Relaxed point defects in Nb2C (P-3m1)

Each is one defect in a periodic cell, named by the atoms that it adds and removes. Nearby atoms may have rearranged, and its site needn't be the most stable one. Unless it was free, the lattice is the bulk crystal's, which may come from another functional.

One interstitial F atom (C24FNb48), relaxed in PBEsol with the lattice free:
73
Lattice="0 0 9.9294 9.3566 5.402 0 -9.3566 5.402 0" pbc="T T T"
C -4.687 2.708 0.023
C 4.675 2.708 0.023
C -6.239 5.407 0.016
C -3.125 5.413 0.023
C -0.006 5.415 0.016
C 3.113 5.413 0.023
C 6.227 5.407 0.016
C -1.568 8.109 0.023
C 1.555 8.109 0.023
Nb -0.006 1.808 1.07
Nb -3.129 1.811 1.247
Nb 3.117 1.811 1.247
Nb -7.804 4.504 1.247
Nb -1.57 4.512 1.247
Nb 1.558 4.512 1.247
Nb 7.791 4.504 1.247
Nb -4.685 4.51 1.263
Nb 4.673 4.51 1.263
Nb -3.125 7.211 1.268
Nb -0.006 7.21 1.263
Nb 3.113 7.211 1.268
F -0.006 1.808 3.047
Nb -6.229 3.597 3.748
Nb 6.216 3.597 3.748
Nb -4.666 6.303 3.748
Nb -1.569 6.33 3.748
Nb 1.557 6.33 3.748
Nb 4.654 6.303 3.748
Nb -3.116 3.604 3.751
Nb 3.104 3.604 3.751
Nb -0.006 3.749 3.796
Nb -7.682 6.24 3.796
Nb 7.67 6.24 3.796
Nb -0.006 9.021 3.751
C -0.006 0.009 4.995
C -1.565 2.708 4.995
C 1.552 2.708 4.995
C 4.67 2.7 4.989
C -6.189 5.378 5.028
C -3.117 5.412 4.989
C 3.104 5.412 4.989
C 6.177 5.378 5.028
C -0.006 5.473 5.028
C -1.572 8.117 4.989
C 1.559 8.117 4.989
C 4.675 8.103 4.989
Nb -0.006 1.808 6.219
Nb 3.124 1.808 6.229
Nb -4.671 4.501 6.23
Nb -1.571 4.519 6.229
Nb 1.559 4.519 6.229
Nb 4.658 4.501 6.23
Nb 7.785 4.5 6.229
Nb -3.125 7.211 6.228
Nb -0.006 7.227 6.23
Nb 3.113 7.211 6.228
Nb 6.22 7.21 6.229
Nb 1.559 9.902 6.229
Nb -6.24 3.604 8.715
Nb -3.129 3.611 8.708
Nb -0.006 3.635 8.679
Nb 3.116 3.611 8.708
Nb 6.227 3.604 8.715
Nb -7.781 6.298 8.679
Nb -4.678 6.309 8.715
Nb -1.568 6.317 8.715
Nb 1.556 6.317 8.715
Nb 4.665 6.309 8.715
Nb 7.769 6.298 8.679
Nb -0.006 9.007 8.708
C -1.575 2.714 9.891
C 1.563 2.714 9.891
C 9.35 5.399 9.891
